Relaxed crystal structures

InGa2AlO6 (Pna21), relaxed in PBEsol:
{"group": "Pna2_1", "cell": {"a": 5.174, "b": 8.71, "c": 9.576}, "sites": [["Al", "4a", 0.668, 0.8336, 0], ["Ga", "4a", 0.1645, 0.3499, 0.7753], ["Ga", "4a", 0.8533, 0.6511, 0.7024], ["In", "4a", 0.6465, 0.466, 0.989], ["O", "4a", 0.3447, 0.8314, 0.8948], ["O", "4a", 0.0162, 0.4798, 0.6269], ["O", "4a", 0.5263, 0.6792, 0.6375], ["O", "4a", 0.4934, 0.6791, 0.1053], ["O", "4a", 0.8377, 0.3155, 0.8555], ["O", "4a", 0.2943, 0.5107, 0.8885]]}

ScGaO3 (C2/m), relaxed in PBEsol:
{"group": "C2/m", "cell": {"a": 12.791, "b": 3.161, "c": 5.935, "beta": 102.34}, "sites": [["Ga", "4i", 0.0896, 0, 0.29], ["Sc", "4i", 0.3442, 0, 0.1893], ["O", "4i", 0.1579, 0, 0.5956], ["O", "4i", 0.1726, 0, 0.0673], ["O", "4i", 0.4894, 0, 0.7551]]}
